Relaxed structures: P63mc BeO(10-10) on Pnma Ca2Sn(001)

7 cells of BeO(10-10) on 2 of Ca2Sn(001), with [1-21-3] along [010]; the film is strained by −0.3% and −2.7% in the plane and +0.6% along its normal. The learned potential PET-MAD placed the film on the substrate, for up to three pairs of terminations. DFT then relaxed up to 6 Å on each side of the interface, with the rest of the substrate held and the rest of the film rigid, and the same atoms of each slab alone.

The interface (98 Be, 40 Ca, 98 O and 20 Sn atoms), relaxed in r2SCAN+rVV10:
256
Lattice="5.0405 0 0 0 15.8144 0 0 0 51.84" pbc="T T F"
Ca 3.78 3.78 6.566
Ca 3.78 11.687 6.566
Sn 1.26 2.051 7.13
Sn 1.26 9.958 7.13
Ca 1.252 6.814 7.262
Ca 1.252 14.721 7.262
Ca 3.779 1.148 8.727
Ca 3.779 9.055 8.727
Sn 3.775 5.927 9.03
Sn 3.775 13.834 9.03
Ca 1.26 3.787 9.812
Ca 1.26 11.694 9.812
Ca 1.263 7.76 11.02
Ca 1.263 15.667 11.02
Sn 3.78 1.98 11.764
Sn 3.78 9.887 11.764
Ca 3.78 5.196 12.129
Ca 3.78 13.103 12.129
Ca 1.26 2.712 13.482
Ca 1.26 10.619 13.482
Sn 1.26 5.927 13.847
Sn 1.26 13.834 13.847
Ca 3.78 0.179 14.557
Ca 3.78 8.086 14.557
Ca 3.78 4.132 15.82
Ca 3.78 12.04 15.82
Sn 1.26 1.973 16.53
Sn 1.26 9.881 16.53
Ca 1.26 6.665 16.895
Ca 1.26 14.573 16.895
Ca 3.78 1.242 18.248
Ca 3.78 9.149 18.248
Sn 3.78 5.934 18.613
Sn 3.78 13.841 18.613
Ca 1.26 3.775 19.322
Ca 1.26 11.682 19.322
Ca 1.26 7.728 20.586
Ca 1.26 15.636 20.586
Sn 3.78 1.98 21.296
Sn 3.78 9.887 21.296
Ca 3.78 5.196 21.661
Ca 3.78 13.103 21.661
Ca 1.26 2.712 23.014
Ca 1.26 10.619 23.014
Sn 1.26 5.927 23.379
Sn 1.26 13.834 23.379
Ca 3.784 0.168 24.085
Ca 3.793 8.082 24.132
Ca 3.758 4.109 25.29
Ca 3.782 11.99 25.326
Sn 1.241 2.107 26.132
Sn 1.289 9.813 26.171
Ca 1.261 14.843 26.319
Ca 1.286 6.73 26.368
Sn 3.783 13.891 27.817
Ca 3.791 1.258 28.001
Sn 3.798 5.803 27.955
Ca 3.873 8.941 28.23
Ca 1.365 12.153 28.289
Ca 1.375 4.204 28.572
O 4.097 1.196 30.405
Be 3.905 4.331 30.436
Be 2.563 6.463 30.407
O 3.393 10.195 30.42
Be 3.264 13.329 30.374
O 2.608 3.442 30.472
O 1.232 5.661 30.511
O 4.829 7.997 30.454
O 1.927 12.459 30.483
O 0.527 14.737 30.56
Be 0.324 1.966 30.731
Be 1.069 8.744 30.69
Be 4.626 11.018 30.747
Be 1.794 15.501 30.669
Be 0.062 6.535 31.122
Be 4.386 15.564 31.146
O 1.579 1.173 31.217
Be 2.941 2.06 31.17
O 0.105 3.445 31.177
O 2.305 7.935 31.182
Be 3.669 8.792 31.201
O 0.858 10.215 31.221
Be 2.242 11.085 31.183
O 4.437 12.468 31.235
Be 0.787 13.335 31.203
O 3.024 14.72 31.244
Be 1.506 4.313 31.278
O 3.724 5.697 31.266
O 4.803 0.055 32.8
Be 1.132 0.887 32.838
O 3.365 2.303 32.785
Be 4.715 3.178 32.812
O 1.924 4.556 32.83
Be 3.297 5.425 32.804
O 0.49 6.826 32.79
Be 1.862 7.647 32.8
O 4.089 9.082 32.794
Be 0.418 9.929 32.849
O 2.652 11.329 32.793
Be 4.005 12.215 32.817
O 1.213 13.587 32.819
Be 2.583 14.439 32.809
O 2.287 0.041 33.583
Be 3.663 0.902 33.569
O 0.841 2.305 33.571
Be 2.221 3.161 33.581
O 4.445 4.562 33.586
Be 0.776 5.433 33.576
O 3.009 6.823 33.586
Be 4.389 7.671 33.569
O 1.573 9.071 33.574
Be 2.944 9.939 33.576
O 0.126 11.334 33.581
Be 1.504 12.2 33.576
O 3.73 13.598 33.591
Be 0.066 14.462 33.57
O 4.087 1.172 35.139
Be 0.417 2.028 35.143
O 2.647 3.431 35.139
Be 4.017 4.287 35.143
O 1.207 5.69 35.139
Be 2.577 6.546 35.143
O 4.807 7.949 35.139
Be 1.137 8.806 35.143
O 3.367 10.209 35.139
Be 4.737 11.065 35.143
O 1.927 12.468 35.139
Be 3.297 13.324 35.143
O 0.487 14.727 35.139
Be 1.857 15.583 35.143
O 1.567 1.171 35.928
Be 2.938 2.028 35.924
O 0.127 3.431 35.928
Be 1.497 4.287 35.924
O 3.728 5.69 35.928
Be 0.057 6.546 35.924
O 2.287 7.949 35.928
Be 3.658 8.805 35.924
O 0.847 10.208 35.928
Be 2.217 11.065 35.924
O 4.448 12.467 35.928
Be 0.777 13.324 35.924
O 3.007 14.727 35.928
Be 4.378 15.583 35.924
O 4.807 0.042 37.482
Be 1.137 0.898 37.486
O 3.367 2.301 37.482
Be 4.737 3.158 37.486
O 1.927 4.561 37.482
Be 3.297 5.417 37.486
O 0.487 6.82 37.482
Be 1.857 7.676 37.486
O 4.087 9.079 37.482
Be 0.417 9.935 37.486
O 2.647 11.338 37.482
Be 4.017 12.194 37.486
O 1.207 13.597 37.482
Be 2.577 14.454 37.486
O 2.287 0.042 38.271
Be 3.658 0.898 38.267
O 0.847 2.301 38.271
Be 2.217 3.157 38.267
O 4.448 4.56 38.271
Be 0.777 5.417 38.267
O 3.007 6.82 38.271
Be 4.378 7.676 38.267
O 1.567 9.079 38.271
Be 2.938 9.935 38.267
O 0.127 11.338 38.271
Be 1.497 12.194 38.267
O 3.728 13.597 38.271
Be 0.057 14.453 38.267
O 4.087 1.172 39.825
Be 0.417 2.028 39.829
O 2.647 3.431 39.825
Be 4.017 4.287 39.829
O 1.207 5.69 39.825
Be 2.577 6.546 39.829
O 4.807 7.949 39.825
Be 1.137 8.806 39.829
O 3.367 10.209 39.825
Be 4.737 11.065 39.829
O 1.927 12.468 39.825
Be 3.297 13.324 39.829
O 0.487 14.727 39.825
Be 1.857 15.583 39.829
O 1.567 1.171 40.614
Be 2.938 2.028 40.61
O 0.127 3.431 40.614
Be 1.497 4.287 40.61
O 3.728 5.69 40.614
Be 0.057 6.546 40.61
O 2.287 7.949 40.614
Be 3.658 8.805 40.61
O 0.847 10.208 40.614
Be 2.217 11.065 40.61
O 4.448 12.467 40.614
Be 0.777 13.324 40.61
O 3.007 14.727 40.614
Be 4.378 15.583 40.61
O 4.811 0.043 42.165
Be 1.147 0.904 42.18
O 3.371 2.302 42.165
Be 4.747 3.163 42.18
O 1.931 4.561 42.165
Be 3.307 5.422 42.18
O 0.49 6.82 42.165
Be 1.866 7.682 42.18
O 4.091 9.079 42.165
Be 0.426 9.941 42.18
O 2.651 11.339 42.165
Be 4.027 12.2 42.18
O 1.211 13.598 42.165
Be 2.587 14.459 42.18
O 2.29 0.042 42.946
Be 3.649 0.893 42.904
O 0.85 2.301 42.946
Be 2.209 3.152 42.904
O 4.45 4.56 42.946
Be 0.769 5.411 42.904
O 3.01 6.82 42.946
Be 4.369 7.67 42.904
O 1.57 9.079 42.946
Be 2.929 9.93 42.904
O 0.13 11.338 42.946
Be 1.489 12.189 42.904
O 3.73 13.597 42.946
Be 0.049 14.448 42.904
O 4.09 1.173 44.52
O 2.65 3.433 44.52
O 1.21 5.692 44.52
O 4.811 7.951 44.52
O 3.37 10.21 44.52
O 1.93 12.469 44.52
O 0.49 14.729 44.52
Be 0.428 2.034 44.605
Be 4.028 4.293 44.605
Be 2.588 6.553 44.605
Be 1.148 8.812 44.605
Be 4.748 11.071 44.605
Be 3.308 13.33 44.605
Be 1.868 15.589 44.605
Be 2.827 1.958 45.022
Be 1.387 4.218 45.022
Be 4.988 6.477 45.022
Be 3.547 8.736 45.022
Be 2.107 10.995 45.022
Be 0.667 13.254 45.022
Be 4.268 15.514 45.022
O 1.579 1.178 45.266
O 0.139 3.438 45.266
O 3.739 5.697 45.266
O 2.299 7.956 45.266
O 0.859 10.215 45.266
O 4.46 12.474 45.266
O 3.019 14.734 45.266

The strained slab of P63mc BeO(10-10) alone (98 Be and 98 O atoms), relaxed in r2SCAN+rVV10:
196
Lattice="5.0405 0 0 0 15.8144 0 0 0 28" pbc="T T F"
O 4.093 1.184 6.6
O 2.653 3.443 6.6
O 1.213 5.702 6.6
O 4.814 7.962 6.6
O 3.373 10.221 6.6
O 1.933 12.48 6.6
O 0.493 14.739 6.6
Be 0.299 1.964 6.833
Be 3.899 4.223 6.833
Be 2.459 6.482 6.833
Be 1.019 8.742 6.833
Be 4.619 11.001 6.833
Be 3.179 13.26 6.833
Be 1.739 15.519 6.833
O 1.56 1.177 7.341
Be 2.94 2.039 7.254
O 0.12 3.437 7.341
Be 1.5 4.298 7.254
O 3.72 5.696 7.341
Be 0.059 6.557 7.254
O 2.28 7.955 7.341
Be 3.66 8.816 7.254
O 0.84 10.214 7.341
Be 2.22 11.076 7.254
O 4.44 12.473 7.341
Be 0.779 13.335 7.254
O 3 14.732 7.341
Be 4.38 15.594 7.254
O 4.803 0.048 8.925
O 3.362 2.307 8.925
O 1.922 4.566 8.926
O 0.482 6.826 8.925
O 4.082 9.085 8.925
O 2.642 11.344 8.925
O 1.202 13.603 8.925
Be 1.122 0.9 8.962
Be 4.723 3.159 8.962
Be 3.283 5.418 8.962
Be 1.842 7.678 8.962
Be 0.402 9.937 8.962
Be 4.003 12.196 8.962
Be 2.562 14.455 8.962
O 2.282 0.048 9.707
Be 3.661 0.911 9.691
O 0.842 2.307 9.707
Be 2.221 3.17 9.691
O 4.442 4.566 9.707
Be 0.781 5.43 9.691
O 3.002 6.826 9.707
Be 4.381 7.689 9.691
O 1.562 9.085 9.707
Be 2.941 9.948 9.691
O 0.121 11.344 9.707
Be 1.501 12.207 9.691
O 3.722 13.603 9.707
Be 0.061 14.467 9.691
O 4.081 1.177 11.264
Be 0.41 2.034 11.268
O 2.64 3.437 11.264
Be 4.011 4.293 11.268
O 1.2 5.696 11.264
Be 2.571 6.552 11.268
O 4.801 7.955 11.264
Be 1.13 8.811 11.268
O 3.361 10.214 11.264
Be 4.731 11.07 11.268
O 1.92 12.473 11.264
Be 3.291 13.33 11.268
O 0.48 14.733 11.264
Be 1.85 15.589 11.268
Be 2.931 2.034 12.049
Be 1.491 4.293 12.049
Be 0.051 6.552 12.049
Be 3.651 8.811 12.049
Be 2.211 11.07 12.049
Be 0.771 13.329 12.049
Be 4.371 15.589 12.049
O 1.561 1.177 12.053
O 0.12 3.437 12.053
O 3.721 5.696 12.053
O 2.281 7.955 12.053
O 0.841 10.214 12.053
O 4.441 12.473 12.053
O 3.001 14.732 12.053
O 4.801 0.048 13.607
Be 1.13 0.904 13.611
O 3.361 2.307 13.607
Be 4.731 3.163 13.611
O 1.92 4.566 13.607
Be 3.291 5.423 13.611
O 0.48 6.826 13.607
Be 1.85 7.682 13.611
O 4.081 9.085 13.607
Be 0.41 9.941 13.611
O 2.64 11.344 13.607
Be 4.011 12.2 13.611
O 1.2 13.603 13.607
Be 2.571 14.459 13.611
O 2.281 0.048 14.395
Be 3.651 0.904 14.391
O 0.841 2.307 14.395
Be 2.211 3.163 14.391
O 4.441 4.566 14.395
Be 0.771 5.422 14.391
O 3.001 6.825 14.395
Be 4.371 7.682 14.391
O 1.561 9.085 14.395
Be 2.931 9.941 14.391
O 0.12 11.344 14.395
Be 1.491 12.2 14.391
O 3.721 13.603 14.395
Be 0.051 14.459 14.391
O 4.081 1.177 15.949
O 2.64 3.437 15.949
O 1.2 5.696 15.949
O 4.801 7.955 15.949
O 3.361 10.214 15.949
O 1.92 12.473 15.949
O 0.48 14.733 15.949
Be 0.41 2.034 15.953
Be 4.011 4.293 15.953
Be 2.571 6.552 15.953
Be 1.13 8.811 15.953
Be 4.731 11.07 15.953
Be 3.291 13.33 15.953
Be 1.85 15.589 15.953
O 1.561 1.177 16.738
Be 2.931 2.034 16.734
O 0.12 3.437 16.738
Be 1.491 4.293 16.734
O 3.721 5.696 16.738
Be 0.051 6.552 16.734
O 2.281 7.955 16.738
Be 3.651 8.811 16.734
O 0.841 10.214 16.738
Be 2.211 11.07 16.734
O 4.441 12.473 16.738
Be 0.771 13.329 16.734
O 3.001 14.732 16.738
Be 4.371 15.589 16.734
O 4.804 0.048 18.29
Be 1.14 0.91 18.304
O 3.364 2.308 18.29
Be 4.74 3.169 18.304
O 1.924 4.567 18.29
Be 3.3 5.428 18.304
O 0.484 6.826 18.29
Be 1.86 7.687 18.304
O 4.084 9.085 18.29
Be 0.42 9.947 18.304
O 2.644 11.344 18.29
Be 4.02 12.206 18.304
O 1.204 13.604 18.29
Be 2.58 14.465 18.304
Be 3.643 0.899 19.028
Be 2.202 3.158 19.028
Be 0.762 5.417 19.028
Be 4.363 7.676 19.028
Be 2.923 9.935 19.028
Be 1.482 12.195 19.028
Be 0.042 14.454 19.028
O 2.284 0.048 19.07
O 0.843 2.307 19.07
O 4.444 4.566 19.07
O 3.004 6.825 19.07
O 1.563 9.085 19.07
O 0.123 11.344 19.07
O 3.724 13.603 19.07
O 4.084 1.179 20.645
O 2.644 3.438 20.645
O 1.204 5.698 20.645
O 4.804 7.957 20.645
O 3.364 10.216 20.645
O 1.923 12.475 20.645
O 0.483 14.734 20.645
Be 0.421 2.04 20.729
Be 4.021 4.299 20.729
Be 2.581 6.558 20.729
Be 1.141 8.818 20.729
Be 4.741 11.077 20.729
Be 3.301 13.336 20.729
Be 1.861 15.595 20.729
Be 2.821 1.964 21.147
Be 1.381 4.223 21.147
Be 4.981 6.483 21.147
Be 3.541 8.742 21.147
Be 2.101 11.001 21.147
Be 0.66 13.26 21.147
Be 4.261 15.519 21.147
O 1.573 1.184 21.39
O 0.132 3.443 21.39
O 3.733 5.703 21.39
O 2.293 7.962 21.39
O 0.853 10.221 21.39
O 4.453 12.48 21.39
O 3.013 14.739 21.39
